Relaxed structures: In0.625Ga0.375As0.125P0.875/In0.5Al0.375Ga0.125As on In0.625Al0.375As(001)

Each layer is strained to the substrate's lattice, and an alloy is one quasirandom cell.

Bulk In0.625Ga0.375As0.125P0.875, strained in its (001) plane (2 As, 6 Ga, 10 In and 14 P atoms), relaxed in r2SCAN+rVV10:
32
Lattice="8.3835 0 0 0 8.3835 0 0 0 11.09" pbc="T T T"
In 0.037 4.225 0.572
Ga 4.152 4.223 0.579
In 0.034 8.345 0.636
Ga 4.155 8.348 0.641
P 6.185 0.001 1.929
As 6.19 4.186 1.942
P 2.196 8.277 2.045
As 2.191 4.297 2.061
In 6.251 2.048 3.449
Ga 2.139 6.34 3.443
In 6.257 6.332 3.436
In 2.13 2.048 3.455
P 0.117 6.306 4.753
P 4.083 6.304 4.813
P 4.193 2.086 4.937
P 8.381 2.083 4.875
In 0.042 4.234 6.285
In 4.155 4.234 6.302
In 0.042 8.346 6.311
In 4.156 8.346 6.324
P 6.282 4.306 7.708
P 6.281 8.269 7.713
P 2.109 0 7.827
P 2.108 4.192 7.821
In 6.25 2.092 9.049
Ga 6.256 6.293 9.036
Ga 2.125 2.09 9.072
Ga 2.121 6.292 9.057
P 8.378 6.301 10.213
P 0.106 2.079 10.316
P 4.187 6.297 10.368
P 4.078 2.084 10.47

A superlattice of the two layers (7 Al, 28 As, 12 Ga, 29 In and 20 P atoms), relaxed in r2SCAN:
96
Lattice="8.3835 0 0 0 8.3835 0 0 0 34.0612" pbc="T T T"
In 0.014 4.227 0.635
Ga 4.192 4.225 0.664
In 0.008 8.335 0.667
Ga 4.192 8.345 0.737
As 6.204 4.189 2.047
P 6.205 8.379 2.028
As 2.191 4.3 2.091
P 2.186 8.272 2.072
In 2.128 2.048 3.485
In 6.264 2.045 3.529
Ga 2.139 6.341 3.483
In 6.269 6.331 3.524
P 0.134 6.306 4.808
P 0.015 2.084 4.927
P 4.077 6.305 4.86
P 4.184 2.085 4.977
In 0.054 4.233 6.326
In 4.152 4.233 6.339
In 0.054 8.347 6.35
In 4.153 8.348 6.362
P 6.288 4.306 7.735
P 6.287 8.271 7.735
P 2.112 0.001 7.858
P 2.11 4.19 7.858
Ga 2.126 2.086 9.096
In 6.26 2.09 9.069
Ga 2.121 6.296 9.075
Ga 6.264 6.295 9.054
P 0.002 6.309 10.236
P 0.113 2.071 10.342
P 4.188 6.299 10.368
P 4.081 2.08 10.472
Ga 4.149 4.224 11.647
In 0.049 4.225 11.665
Ga 4.157 8.345 11.726
In 0.045 8.343 11.763
P 6.168 0.002 13.017
As 6.186 4.186 12.989
As 2.206 4.298 13.138
P 2.228 8.277 13.159
In 2.162 2.066 14.545
In 6.222 2.067 14.501
Ga 2.168 6.324 14.536
In 6.231 6.314 14.489
P 0.098 6.309 15.764
P 8.365 2.078 15.877
P 4.106 6.219 15.94
P 4.214 2.177 16.056
Ga 4.186 4.23 17.285
In 8.381 4.23 17.256
In 8.381 8.348 17.3
In 4.192 8.354 17.373
As 2.192 4.199 18.7
As 6.184 4.31 18.735
As 2.073 0.006 18.861
As 6.307 8.278 18.897
In 6.252 2.148 20.257
In 2.13 2.152 20.315
In 2.127 6.244 20.317
Al 6.252 6.247 20.262
As 8.262 6.171 21.674
As 8.367 2.205 21.789
As 4.315 6.282 21.787
As 4.207 2.098 21.901
Al 4.223 4.222 23.164
Ga 8.336 4.223 23.159
In 8.333 8.346 23.165
Al 4.225 8.351 23.171
As 2.088 4.302 24.436
As 2.195 8.275 24.548
As 6.281 4.194 24.557
As 6.167 0 24.673
In 2.119 2.135 25.937
Al 6.26 2.135 25.944
Al 2.115 6.249 25.928
Al 6.261 6.251 25.938
As 8.377 6.279 27.21
As 8.27 2.099 27.324
As 4.191 6.16 27.293
As 4.302 2.213 27.408
Ga 4.225 4.224 28.821
In 8.334 4.226 28.843
In 4.227 8.345 28.761
In 8.327 8.343 28.822
As 2.204 4.193 30.206
As 2.113 0.002 30.256
As 6.16 4.299 30.35
As 6.245 8.276 30.407
In 2.166 2.105 31.778
In 6.214 2.105 31.826
In 2.162 6.281 31.777
Al 6.22 6.281 31.818
As 8.293 6.281 33.113
As 0.02 2.089 33.236
As 4.277 6.301 33.35
As 4.166 2.079 33.467
